Relaxed point defects in Sr2Ga2Se5 (Pbca)

Each is one defect in a periodic cell, named by the atoms that it adds and removes. Nearby atoms may have rearranged, and its site needn't be the most stable one. Unless it was free, the lattice is the bulk crystal's, which may come from another functional.

One interstitial Sr atom (Ga16Se40Sr17, charge +2), loosely relaxed in r2SCAN+rVV10:
73
Lattice="-11.6229 0 0 0 0 -12.5294 0 -13.0296 0" pbc="T T T"
Se -8.839 -9.08 -12.406
Se -2.701 -3.794 -12.356
Se -3.083 -10.327 -12.34
Sr -5.764 -3.864 -12.295
Sr -0.058 -10.395 -12.224
Ga -2.559 -6.137 -12.199
Ga -3.133 -12.686 -12.105
Se -9.013 -5.271 -11.227
Se -4.966 -0.898 -11.152
Se -0.851 -7.415 -11.135
Se -4.702 -6.781 -11.021
Se -1.052 -0.352 -11.014
Se -8.811 -12.698 -10.897
Ga -6.521 -12.47 -10.095
Sr -7.496 -7.412 -10.117
Ga -11.015 -5.901 -9.977
Se -5.995 -10.164 -9.784
Se -0.004 -3.672 -9.55
Sr -8.715 -2.521 -9.476
Sr -3.054 -8.963 -9.346
Sr -2.895 -2.493 -9.318
Sr -9.043 -10.337 -9.125
Se -5.749 -3.649 -9.057
Se -0.319 -10.175 -9.003
Ga -0.869 -12.445 -8.772
Ga -4.876 -5.786 -8.705
Se -10.039 -7.276 -8.183
Se -3.146 -12.562 -8.028
Se -2.626 -5.957 -8.029
Se -6.934 -0.303 -7.808
Se -10.803 -0.844 -7.733
Se -6.28 -7.342 -7.441
Ga -8.334 -6.222 -6.727
Ga -9.006 -12.776 -6.57
Sr -5.779 -10.496 -6.575
Se -8.558 -3.88 -6.522
Sr -11.609 -3.755 -6.46
Se -8.884 -10.414 -6.174
Se -3.052 -9.208 -6.109
Se -2.782 -2.72 -6.067
Sr 0 -9.034 -5.952
Sr -5.822 -2.543 -5.937
Ga -3.157 -6.852 -5.831
Ga -2.67 -0.371 -5.807
Se -0.815 -12.146 -4.927
Se -1.001 -6.203 -4.864
Se -4.908 -5.564 -4.793
Se -4.758 -12.7 -4.74
Se -8.788 -7.066 -4.539
Se -8.609 -0.654 -4.411
Ga -6.473 -7.118 -3.802
Ga -10.961 -0.599 -3.726
Se -5.858 -9.373 -3.568
Se -11.56 -2.847 -3.431
Sr -8.678 -4.004 -3.265
Sr -2.897 -10.583 -3.114
Sr -8.709 -10.538 -3.104
Sr -2.834 -3.982 -3.057
Se -0.036 -9.406 -2.761
Se -5.702 -2.86 -2.793
Ga -0.767 -7.187 -2.652
Ga -5.059 -0.619 -2.517
Se -3.05 -7.053 -1.835
Se -2.758 -0.529 -1.788
Se -6.914 -6.197 -1.551
Se -10.902 -5.653 -1.59
Se -10.572 -12.626 -1.535
Se -6.543 -12.066 -1.415
Ga -8.406 -0.313 -0.672
Ga -9.091 -6.812 -0.604
Sr -5.721 -9.061 -0.513
Se -8.475 -2.616 -0.384
Sr -11.512 -2.647 -0.251

One interstitial Ga atom (Ga17Se40Sr16, charge +3), loosely relaxed in r2SCAN+rVV10:
73
Lattice="-11.6229 0 0 0 0 -12.5294 0 -13.0296 0" pbc="T T T"
Ga -2.236 -6.087 -12.403
Se -2.745 -3.831 -12.415
Se -2.989 -10.316 -12.337
Sr -5.807 -3.839 -12.279
Ga -3.145 -12.671 -12.072
Sr -11.569 -10.482 -12.11
Se -8.61 -8.774 -11.99
Se -0.815 -7.449 -11.123
Se -4.981 -0.893 -11.141
Se -4.94 -6.781 -11.027
Se -1.058 -0.332 -10.984
Se -8.838 -12.505 -10.815
Se -8.665 -5.427 -10.849
Ga -7.221 -7.297 -10.392
Ga -6.516 -12.438 -10.058
Ga -11.012 -5.893 -9.953
Se -5.88 -10.183 -9.77
Se -11.597 -3.647 -9.772
Sr -8.732 -2.417 -9.485
Sr -3.001 -9.017 -9.327
Sr -2.883 -2.457 -9.333
Sr -8.913 -9.835 -9.094
Se -5.733 -3.57 -9.036
Se -0.22 -10.189 -8.948
Ga -0.828 -12.443 -8.731
Ga -4.974 -5.741 -8.75
Se -2.729 -6.029 -8.065
Se -3.118 -12.543 -8.003
Se -6.724 -7.356 -7.951
Se -10.447 -7.07 -7.951
Se -6.922 -0.321 -7.806
Se -10.853 -0.905 -7.684
Ga -8.535 -6.133 -6.79
Ga -9.019 -12.797 -6.638
Sr -5.759 -10.577 -6.577
Sr -0.011 -3.906 -6.607
Se -8.584 -3.805 -6.532
Se -8.871 -10.443 -6.214
Se -3.051 -9.273 -6.08
Se -2.768 -2.736 -6.117
Sr -11.62 -9.113 -5.862
Sr -5.816 -2.535 -5.947
Ga -3.166 -6.932 -5.842
Ga -2.646 -0.387 -5.795
Se -5.083 -5.707 -5.051
Se -0.8 -12.156 -4.884
Se -1.042 -6.228 -4.817
Se -4.725 -12.717 -4.704
Se -8.846 -7.052 -4.595
Se -8.611 -0.675 -4.449
Ga -6.562 -7.18 -3.835
Ga -10.949 -0.658 -3.753
Se -5.867 -9.403 -3.538
Se -11.606 -2.894 -3.517
Sr -8.708 -3.962 -3.282
Sr -8.647 -10.724 -3.208
Sr -2.909 -4.054 -3.187
Sr -2.833 -10.616 -3.057
Se -5.734 -2.902 -2.798
Se -11.505 -9.402 -2.626
Ga -0.659 -7.199 -2.621
Ga -5.071 -0.667 -2.504
Se -2.996 -7.095 -1.872
Se -2.776 -0.558 -1.742
Se -6.876 -6.16 -1.598
Se -10.57 -12.646 -1.544
Se -10.875 -5.587 -1.455
Se -6.577 -12.143 -1.38
Sr -5.671 -9.126 -0.468
Ga -8.972 -6.599 -0.485
Ga -8.458 -0.331 -0.538
Sr -0.023 -2.486 -0.391
Se -8.584 -2.656 -0.259

One interstitial Ga atom (Ga17Se40Sr16, charge +1), relaxed in r2SCAN+rVV10:
73
Lattice="-11.6229 0 0 0 0 -12.5294 0 -13.0296 0" pbc="T T T"
Se -3.107 -10.307 -12.351
Se -2.707 -3.756 -12.405
Sr -5.771 -3.886 -12.258
Sr -0.088 -10.454 -12.222
Ga -2.485 -6.088 -12.19
Ga -3.17 -12.664 -12.084
Se -4.979 -0.921 -11.158
Se -0.789 -7.398 -11.133
Se -4.619 -6.776 -11.018
Se -8.734 -5.526 -10.969
Se -1.066 -0.324 -11.017
Se -8.803 -12.534 -10.758
Ga -7.105 -7.439 -10.43
Ga -6.486 -12.494 -9.994
Ga -10.957 -5.879 -9.974
Se -5.833 -10.259 -9.701
Se -11.595 -3.635 -9.731
Sr -8.714 -2.476 -9.476
Sr -8.865 -9.635 -9.371
Sr -2.967 -8.993 -9.333
Sr -2.866 -2.452 -9.343
Se -0.182 -10.187 -9.014
Se -5.71 -3.597 -9.043
Ga -0.781 -12.44 -8.766
Ga -4.936 -5.773 -8.751
Se -3.068 -12.541 -8.01
Se -2.686 -5.987 -8.01
Se -10.399 -7.002 -7.911
Se -6.558 -7.333 -7.764
Se -6.914 -0.376 -7.764
Se -10.834 -0.904 -7.678
Ga -9.014 -12.743 -6.659
Ga -8.425 -6.147 -6.75
Sr -5.821 -10.518 -6.561
Sr -11.603 -3.949 -6.6
Se -8.548 -3.806 -6.484
Se -8.896 -10.382 -6.362
Se -3.09 -9.239 -6.097
Se -2.733 -2.734 -6.097
Sr -0.032 -9.094 -5.935
Sr -5.78 -2.579 -5.927
Ga -3.166 -6.891 -5.811
Ga -2.639 -0.384 -5.797
Se -0.819 -12.153 -4.864
Se -5.003 -5.649 -4.886
Se -1.044 -6.213 -4.796
Se -4.749 -12.727 -4.738
Se -8.801 -7.044 -4.544
Se -8.599 -0.578 -4.452
Ga -6.518 -7.158 -3.75
Ga -10.917 -0.626 -3.747
Se -5.891 -9.402 -3.494
Se -11.551 -2.872 -3.51
Sr -8.756 -10.554 -3.167
Sr -8.683 -4.005 -3.224
Sr -2.951 -10.568 -3.079
Sr -2.856 -4.029 -3.113
Se -0.09 -9.41 -2.778
Se -5.72 -2.893 -2.774
Ga -0.725 -7.166 -2.576
Ga -5.086 -0.642 -2.51
Se -3.018 -7.027 -1.806
Se -2.786 -0.515 -1.765
Se -10.574 -12.663 -1.521
Se -6.894 -6.209 -1.508
Se -10.85 -5.611 -1.495
Se -6.603 -12.12 -1.422
Ga -9.055 -6.836 -0.523
Ga -8.445 -0.305 -0.501
Sr -11.577 -2.534 -0.357
Sr -5.874 -9.131 -0.312
Se -8.527 -2.636 -0.225
Se -8.979 -9.177 -0.139

One interstitial Ga atom (Ga17Se40Sr16, charge +2, atomic moments summing to 0.6 μB), loosely relaxed in r2SCAN+rVV10:
73
Lattice="-11.6229 0 0 0 0 -12.5294 0 -13.0296 0" pbc="T T T"
Se -3.09 -10.304 -12.353
Se -2.73 -3.786 -12.393
Ga -2.452 -6.101 -12.255
Sr -5.787 -3.857 -12.264
Sr -0.058 -10.471 -12.216
Ga -3.171 -12.661 -12.09
Se -0.822 -7.416 -11.131
Se -4.994 -0.878 -11.138
Se -4.732 -6.764 -10.982
Se -1.071 -0.328 -11.016
Se -8.646 -5.617 -10.929
Se -8.838 -12.529 -10.782
Ga -7.047 -7.397 -10.237
Ga -6.528 -12.444 -10.021
Ga -10.958 -5.909 -9.975
Se -11.556 -3.659 -9.77
Se -5.885 -10.177 -9.738
Sr -8.711 -2.45 -9.469
Sr -8.931 -9.692 -9.325
Sr -2.986 -9.002 -9.328
Sr -2.856 -2.431 -9.345
Se -0.218 -10.185 -9.006
Se -5.702 -3.554 -9.033
Ga -0.807 -12.44 -8.766
Ga -4.89 -5.699 -8.705
Se -3.096 -12.533 -8.017
Se -2.652 -5.995 -8.009
Se -10.384 -7.038 -7.927
Se -6.539 -7.281 -7.752
Se -6.919 -0.329 -7.784
Se -10.851 -0.901 -7.691
Ga -9.03 -12.745 -6.663
Ga -8.465 -6.123 -6.741
Sr -5.815 -10.537 -6.561
Sr -11.62 -3.925 -6.604
Se -8.564 -3.789 -6.496
Se -8.897 -10.386 -6.333
Se -3.088 -9.244 -6.101
Se -2.751 -2.726 -6.109
Sr -0.035 -9.11 -5.915
Sr -5.8 -2.533 -5.928
Ga -3.146 -6.902 -5.8
Ga -2.646 -0.376 -5.805
Se -0.815 -12.16 -4.871
Se -5.016 -5.657 -4.945
Se -1.025 -6.215 -4.793
Se -4.746 -12.722 -4.729
Se -8.8 -7.045 -4.55
Se -8.608 -0.595 -4.465
Ga -6.51 -7.162 -3.779
Ga -10.929 -0.649 -3.755
Se -5.885 -9.409 -3.522
Se -11.568 -2.892 -3.515
Sr -8.736 -10.594 -3.164
Sr -8.691 -4 -3.235
Sr -2.923 -10.591 -3.083
Sr -2.873 -4.028 -3.14
Se -5.732 -2.901 -2.783
Se -0.048 -9.413 -2.744
Ga -0.699 -7.172 -2.574
Ga -5.088 -0.656 -2.511
Se -3.022 -7.047 -1.834
Se -2.79 -0.538 -1.76
Se -10.574 -12.681 -1.533
Se -6.858 -6.2 -1.54
Se -10.827 -5.624 -1.462
Se -6.607 -12.142 -1.414
Ga -8.996 -6.84 -0.545
Ga -8.457 -0.333 -0.511
Sr -5.821 -9.124 -0.402
Sr -11.604 -2.527 -0.375
Se -8.553 -2.669 -0.213
Se -8.898 -9.147 -0.033

Se in place of one Sr atom (Ga16Se41Sr15, charge +2), loosely relaxed in r2SCAN+rVV10:
72
Lattice="-11.6229 0 0 0 0 -12.5294 0 -13.0296 0" pbc="T T T"
Se -3.062 -10.295 -12.352
Se -2.756 -3.789 -12.34
Sr -0.025 -10.405 -12.179
Sr -5.808 -4.038 -12.226
Ga -3.076 -12.632 -12.121
Ga -2.652 -6.15 -12.084
Se -5.296 -0.626 -11.579
Se -0.847 -7.411 -11.137
Se -4.737 -6.789 -10.97
Se -1.069 -0.367 -11.01
Se -8.64 -6.317 -10.931
Se -8.935 -12.428 -10.705
Ga -10.882 -5.953 -10.051
Ga -6.633 -12.277 -9.968
Se -5.905 -10.07 -9.809
Se -11.43 -3.677 -9.783
Sr -8.794 -9.049 -9.358
Sr -8.668 -2.393 -9.382
Sr -2.934 -8.94 -9.284
Sr -2.721 -2.639 -9.282
Se -5.693 -3.501 -9.12
Se -0.121 -10.14 -9.011
Ga -5.1 -5.776 -8.775
Ga -0.718 -12.39 -8.744
Se -3.04 -12.592 -8.07
Se -2.811 -5.932 -8.016
Se -10.558 -6.813 -7.793
Se -6.826 -0.288 -7.799
Se -6.643 -7.302 -7.735
Se -10.778 -0.844 -7.619
Ga -8.95 -12.555 -6.726
Ga -8.451 -6.083 -6.744
Sr -5.826 -10.454 -6.63
Sr -11.552 -3.96 -6.561
Se -8.821 -10.232 -6.537
Se -8.516 -3.718 -6.441
Se -3.087 -9.228 -6.025
Se -2.693 -2.733 -6.041
Sr -5.741 -2.585 -5.954
Sr -11.528 -9.076 -5.786
Ga -3.204 -6.871 -5.814
Ga -2.597 -0.372 -5.819
Se -0.811 -12.104 -4.864
Se -5.063 -5.732 -4.807
Se -4.734 -12.705 -4.745
Se -1.118 -6.18 -4.736
Se -8.938 -6.998 -4.574
Se -8.493 -0.34 -4.459
Ga -6.698 -7.227 -3.814
Ga -10.824 -0.529 -3.811
Se -11.472 -2.76 -3.466
Se -6.116 -9.563 -3.445
Sr -8.691 -4.028 -3.228
Sr -2.911 -10.565 -3.059
Sr -2.849 -4.066 -3.075
Se -5.716 -2.903 -2.755
Se -0.125 -9.399 -2.679
Se -8.286 -10.812 -2.631
Ga -4.962 -0.708 -2.582
Ga -0.842 -7.203 -2.524
Se -3.142 -7.024 -1.759
Se -2.699 -0.541 -1.777
Se -10.344 -12.46 -1.612
Se -6.934 -6.2 -1.613
Se -10.893 -5.645 -1.496
Se -6.434 -12.315 -0.996
Ga -9.057 -6.92 -0.687
Se -8.766 -9.354 -0.517
Sr -5.724 -8.916 -0.31
Sr -11.618 -2.666 -0.307
Ga -8.565 -0.418 -0.32
Se -8.574 -2.749 -0.102

Se in place of one Sr atom (Ga16Se41Sr15, charge +4), relaxed in r2SCAN+rVV10:
72
Lattice="-11.6229 0 0 0 0 -12.5294 0 -13.0296 0" pbc="T T T"
Se -3.113 -10.294 -12.378
Se -2.763 -3.758 -12.275
Sr -0.083 -10.393 -12.218
Sr -5.806 -4.037 -12.245
Ga -3.086 -12.629 -12.128
Ga -2.687 -6.119 -12.084
Se -5.314 -0.585 -11.55
Se -0.879 -7.388 -11.144
Se -1.067 -0.344 -11.027
Se -4.786 -6.786 -10.939
Se -8.602 -6.294 -10.883
Se -8.953 -12.425 -10.701
Ga -10.876 -5.929 -10.092
Ga -6.661 -12.216 -9.956
Se -5.958 -9.98 -9.752
Se -11.419 -3.666 -9.747
Sr -8.932 -9.187 -9.553
Sr -8.666 -2.39 -9.386
Sr -2.951 -8.97 -9.32
Sr -2.677 -2.547 -9.276
Se -5.639 -3.432 -9.105
Se -0.172 -10.133 -9.028
Ga -0.736 -12.382 -8.757
Ga -4.897 -5.634 -8.838
Se -3.058 -12.588 -8.062
Se -2.674 -5.925 -8.014
Se -10.512 -6.87 -7.847
Se -6.863 -0.282 -7.811
Se -10.785 -0.82 -7.618
Se -6.325 -7.029 -7.257
Ga -8.977 -12.477 -6.778
Ga -8.595 -6.022 -6.691
Sr -5.795 -10.562 -6.63
Se -8.783 -10.16 -6.646
Sr -11.57 -3.931 -6.555
Se -8.516 -3.683 -6.399
Se -3.05 -9.281 -6.068
Se -2.7 -2.739 -6.019
Sr -5.732 -2.49 -5.977
Ga -3.048 -6.954 -5.861
Sr -11.497 -9.119 -5.775
Ga -2.596 -0.378 -5.818
Se -5.388 -6.082 -5.251
Se -0.823 -12.103 -4.856
Se -4.734 -12.737 -4.719
Se -1.165 -6.112 -4.668
Se -9.102 -7.027 -4.571
Se -8.508 -0.216 -4.46
Ga -10.848 -0.517 -3.804
Ga -6.942 -7.465 -3.735
Se -6.185 -9.697 -3.488
Se -11.405 -2.761 -3.454
Sr -8.684 -4.074 -3.177
Sr -2.945 -10.589 -3.062
Sr -2.69 -3.86 -2.982
Se -5.68 -3.033 -2.835
Se -8.383 -11.007 -2.711
Se -0.187 -9.386 -2.681
Ga -4.968 -0.802 -2.588
Ga -0.892 -7.197 -2.458
Se -3.221 -6.927 -1.792
Se -2.713 -0.581 -1.775
Se -10.363 -12.485 -1.6
Se -6.924 -6.272 -1.649
Se -10.881 -5.675 -1.455
Se -6.439 -12.401 -1.013
Ga -9.057 -6.991 -0.632
Se -8.819 -9.399 -0.493
Sr -5.786 -8.968 -0.312
Ga -8.572 -0.443 -0.301
Sr -11.585 -2.697 -0.247
Se -8.555 -2.771 -0.088

Se in place of one Sr atom (Ga16Se41Sr15, charge -2), relaxed in r2SCAN+rVV10:
72
Lattice="-11.6229 0 0 0 0 -12.5294 0 -13.0296 0" pbc="T T T"
Se -2.719 -3.808 -12.336
Sr -5.791 -4.001 -12.17
Ga -2.537 -6.173 -12.091
Ga -3.149 -12.84 -11.962
Se -3.343 -10.486 -11.861
Se -0.731 -7.381 -11.11
Se -5.046 -1.01 -11.074
Se -4.677 -6.876 -11.037
Se -1.09 -0.469 -10.918
Se -8.573 -6.011 -10.794
Se -8.815 -12.524 -10.739
Ga -6.532 -12.453 -10.011
Ga -10.886 -5.851 -10.03
Se -11.492 -3.6 -9.757
Se -5.928 -10.19 -9.748
Sr -8.869 -9.12 -9.623
Sr -8.654 -2.45 -9.464
Sr -2.829 -8.933 -9.28
Sr -2.864 -2.54 -9.305
Se -0.085 -10.162 -8.956
Se -5.74 -3.69 -9.004
Ga -0.723 -12.383 -8.793
Ga -5.095 -5.936 -8.807
Se -2.781 -5.941 -8.064
Se -3.03 -12.518 -7.993
Se -10.502 -6.819 -7.799
Se -6.869 -0.359 -7.752
Se -6.625 -7.463 -7.74
Se -10.783 -0.878 -7.678
Ga -8.977 -12.692 -6.669
Ga -8.391 -6.17 -6.743
Sr -5.781 -10.508 -6.622
Sr -11.539 -3.905 -6.606
Se -8.822 -10.34 -6.43
Se -8.496 -3.811 -6.438
Se -3.054 -9.173 -6.11
Se -2.709 -2.722 -6.068
Sr -11.592 -9.068 -6.048
Sr -5.765 -2.556 -5.898
Ga -3.134 -6.819 -5.84
Ga -2.593 -0.363 -5.792
Se -4.978 -5.614 -4.88
Se -0.752 -12.183 -4.847
Se -1.05 -6.107 -4.792
Se -4.707 -12.722 -4.713
Se -8.754 -7.033 -4.526
Se -8.563 -0.559 -4.46
Ga -6.471 -7.155 -3.758
Ga -10.85 -0.613 -3.618
Se -5.834 -9.406 -3.514
Se -11.518 -2.874 -3.493
Sr -8.73 -10.571 -3.168
Sr -8.66 -4.044 -3.184
Sr -2.791 -10.527 -3.121
Se -11.52 -9.289 -3.057
Sr -2.843 -4.021 -3.061
Se -5.712 -2.886 -2.743
Ga -0.655 -7.14 -2.573
Ga -5.086 -0.629 -2.464
Se -2.956 -6.966 -1.82
Se -2.805 -0.484 -1.717
Se -6.86 -6.187 -1.54
Se -10.597 -12.635 -1.446
Se -6.622 -12.159 -1.374
Se -10.761 -5.631 -1.435
Se -1.355 -10.151 -0.59
Ga -8.981 -6.943 -0.465
Ga -8.509 -0.337 -0.461
Sr -5.883 -9.071 -0.374
Se -8.927 -9.273 -0.254
Sr -11.582 -2.531 -0.336
Se -8.531 -2.71 -0.177

Se in place of one Sr atom (Ga16Se41Sr15, charge -4), loosely relaxed in r2SCAN+rVV10:
72
Lattice="-11.6229 0 0 0 0 -12.5294 0 -13.0296 0" pbc="T T T"
Se -3.084 -10.321 -12.404
Sr -0.029 -10.465 -12.25
Sr -5.797 -3.987 -12.184
Se -2.732 -3.741 -12.24
Ga -3.182 -12.678 -12.053
Ga -2.68 -6.101 -12.056
Se -0.837 -7.33 -11.129
Se -5.01 -0.874 -11.09
Se -4.772 -6.857 -11.022
Se -1.103 -0.364 -10.93
Se -8.671 -5.902 -10.793
Se -8.762 -12.417 -10.685
Ga -6.482 -12.383 -9.869
Se -5.78 -10.142 -9.851
Ga -10.941 -5.847 -9.927
Sr -8.699 -8.911 -9.739
Se -11.53 -3.576 -9.647
Sr -8.667 -2.324 -9.364
Sr -2.913 -8.965 -9.335
Sr -2.896 -2.435 -9.271
Se -0.115 -10.141 -9.109
Se -5.74 -3.615 -9.044
Ga -5.123 -5.869 -8.783
Ga -0.699 -12.383 -8.704
Se -2.813 -5.937 -8.071
Se -3.034 -12.48 -7.996
Se -6.607 -7.446 -7.768
Se -10.646 -6.893 -7.766
Se -6.838 -0.313 -7.673
Se -10.714 -0.727 -7.521
Se -8.655 -10.194 -7.179
Ga -8.477 -6.277 -6.796
Sr -5.782 -10.444 -6.573
Se -8.508 -3.942 -6.586
Sr -11.533 -3.73 -6.439
Ga -8.942 -12.44 -6.267
Se -2.913 -9.19 -6.139
Se -2.795 -2.713 -6.08
Sr -5.858 -2.592 -5.856
Sr -11.26 -9.368 -5.761
Ga -3.125 -6.848 -5.841
Ga -2.741 -0.337 -5.743
Se -4.986 -5.636 -4.871
Se -0.936 -12.22 -4.792
Se -4.847 -12.741 -4.687
Se -1.078 -6.096 -4.732
Se -8.387 -1.272 -4.554
Se -8.821 -7.052 -4.545
Se -9.452 -11.264 -4.197
Ga -6.533 -7.195 -3.791
Se -5.812 -9.391 -3.553
Ga -10.554 -0.35 -3.617
Se -11.508 -2.691 -3.431
Sr -8.701 -4.038 -3.235
Sr -2.946 -10.594 -3.135
Sr -2.787 -3.911 -3.068
Se -0.224 -9.309 -2.653
Se -5.666 -2.963 -2.658
Ga -0.85 -7.098 -2.498
Ga -5.166 -0.66 -2.434
Se -3.141 -6.855 -1.754
Se -2.83 -0.55 -1.734
Se -6.724 -12.145 -1.518
Se -6.936 -6.203 -1.54
Se -10.85 -5.592 -1.44
Se -10.661 -12.907 -1.227
Sr -5.902 -9.161 -0.472
Ga -9.053 -6.873 -0.471
Ga -8.441 -0.306 -0.371
Se -8.942 -9.207 -0.25
Sr -11.538 -2.638 -0.249
Se -8.486 -2.685 -0.058

Se in place of one Sr atom (Ga16Se41Sr15, charge -1, atomic moments summing to 0.6 μB), loosely relaxed in r2SCAN+rVV10:
72
Lattice="-11.6229 0 0 0 0 -12.5294 0 -13.0296 0" pbc="T T T"
Se -2.735 -3.808 -12.364
Sr -5.802 -3.984 -12.173
Ga -2.576 -6.159 -12.059
Ga -3.151 -12.806 -12.006
Se -3.189 -10.385 -12.032
Se -0.768 -7.383 -11.114
Se -5.017 -0.966 -11.085
Se -4.708 -6.862 -11.023
Se -1.092 -0.424 -10.939
Se -8.58 -6.012 -10.784
Se -8.802 -12.488 -10.721
Ga -6.514 -12.433 -10.009
Ga -10.888 -5.872 -10.03
Se -5.833 -10.181 -9.827
Se -11.508 -3.621 -9.761
Sr -8.838 -9.124 -9.623
Sr -8.67 -2.444 -9.452
Sr -2.836 -8.918 -9.272
Sr -2.862 -2.524 -9.309
Se -0.083 -10.15 -8.961
Se -5.74 -3.67 -9.011
Ga -0.721 -12.372 -8.786
Ga -5.102 -5.921 -8.789
Se -3.026 -12.518 -7.998
Se -2.793 -5.95 -8.026
Se -10.518 -6.832 -7.797
Se -6.858 -0.342 -7.757
Se -6.632 -7.461 -7.737
Se -10.797 -0.877 -7.67
Ga -8.977 -12.69 -6.681
Ga -8.409 -6.184 -6.734
Sr -5.781 -10.496 -6.647
Sr -11.556 -3.915 -6.603
Se -8.825 -10.337 -6.433
Se -8.508 -3.824 -6.436
Se -3.055 -9.2 -6.085
Se -2.715 -2.719 -6.061
Sr -11.602 -9.102 -6.035
Sr -5.771 -2.564 -5.912
Ga -3.154 -6.847 -5.811
Ga -2.602 -0.361 -5.794
Se -4.991 -5.628 -4.864
Se -0.771 -12.161 -4.831
Se -1.048 -6.139 -4.767
Se -4.717 -12.709 -4.724
Se -8.796 -7.049 -4.512
Se -8.578 -0.557 -4.469
Ga -6.504 -7.157 -3.758
Ga -10.869 -0.622 -3.653
Se -5.844 -9.401 -3.522
Se -11.539 -2.875 -3.485
Sr -8.713 -10.575 -3.176
Sr -8.675 -4.028 -3.188
Sr -2.863 -10.566 -3.109
Sr -2.868 -4.05 -3.06
Se -11.578 -9.267 -2.949
Se -5.729 -2.889 -2.754
Ga -0.664 -7.066 -2.528
Ga -5.11 -0.636 -2.488
Se -2.953 -7.082 -1.757
Se -2.824 -0.507 -1.739
Se -10.559 -12.647 -1.468
Se -6.872 -6.175 -1.543
Se -6.602 -12.137 -1.378
Se -10.762 -5.598 -1.398
Se -1.043 -10.424 -0.633
Ga -8.978 -6.934 -0.459
Sr -5.892 -9.037 -0.388
Ga -8.466 -0.311 -0.425
Se -8.926 -9.265 -0.261
Sr -11.591 -2.533 -0.325
Se -8.535 -2.681 -0.167

Se in place of one Sr atom (Ga16Se41Sr15, charge -3, atomic moments summing to 0.6 μB), loosely relaxed in r2SCAN+rVV10:
72
Lattice="-11.6229 0 0 0 0 -12.5294 0 -13.0296 0" pbc="T T T"
Se -3.072 -10.292 -12.362
Se -2.738 -3.754 -12.272
Sr -11.62 -10.493 -12.208
Sr -5.797 -3.955 -12.169
Ga -3.204 -12.645 -12.055
Ga -2.661 -6.113 -12.048
Se -0.826 -7.332 -11.092
Se -5.028 -0.842 -11.073
Se -4.758 -6.837 -11.005
Se -1.118 -0.33 -10.949
Se -8.66 -5.836 -10.764
Se -8.809 -12.441 -10.744
Ga -6.54 -12.344 -9.916
Ga -10.949 -5.817 -9.928
Se -5.832 -10.113 -9.811
Sr -8.705 -8.796 -9.719
Se -11.553 -3.554 -9.663
Sr -8.682 -2.361 -9.411
Sr -2.928 -8.959 -9.312
Sr -2.893 -2.419 -9.286
Se -0.124 -10.116 -9.076
Se -5.728 -3.584 -9.02
Ga -5.084 -5.834 -8.772
Ga -0.729 -12.353 -8.733
Se -3.051 -12.478 -8.001
Se -2.789 -5.942 -8.022
Se -10.619 -6.844 -7.752
Se -6.584 -7.391 -7.743
Se -6.911 -0.271 -7.687
Se -10.754 -0.741 -7.593
Se -8.72 -10.048 -7.137
Ga -8.452 -6.231 -6.758
Ga -8.994 -12.373 -6.603
Se -8.512 -3.882 -6.56
Sr -5.828 -10.413 -6.517
Sr -11.556 -3.823 -6.467
Se -2.932 -9.223 -6.111
Se -2.773 -2.706 -6.08
Sr -5.835 -2.563 -5.852
Ga -3.113 -6.882 -5.805
Ga -2.713 -0.339 -5.765
Sr -11.292 -9.298 -5.715
Se -4.966 -5.644 -4.854
Se -0.903 -12.204 -4.796
Se -4.813 -12.738 -4.696
Se -1.035 -6.174 -4.714
Se -8.508 -1.402 -4.624
Se -8.804 -7.029 -4.521
Se -9.144 -11.614 -4.323
Ga -6.514 -7.186 -3.757
Ga -10.696 -0.482 -3.689
Se -5.824 -9.39 -3.515
Se -11.569 -2.784 -3.437
Sr -2.939 -10.567 -3.088
Sr -8.703 -4.074 -3.133
Sr -2.817 -4.004 -3.06
Se -5.665 -2.955 -2.667
Se -0.141 -9.379 -2.639
Ga -0.783 -7.16 -2.473
Ga -5.147 -0.661 -2.435
Se -3.08 -6.942 -1.735
Se -2.827 -0.526 -1.728
Se -6.704 -12.147 -1.514
Se -6.907 -6.206 -1.503
Se -10.85 -5.614 -1.399
Se -10.667 -12.871 -1.332
Sr -5.893 -9.153 -0.428
Ga -9.029 -6.852 -0.427
Ga -8.461 -0.313 -0.441
Sr -11.574 -2.596 -0.278
Se -8.928 -9.183 -0.203
Se -8.51 -2.684 -0.102
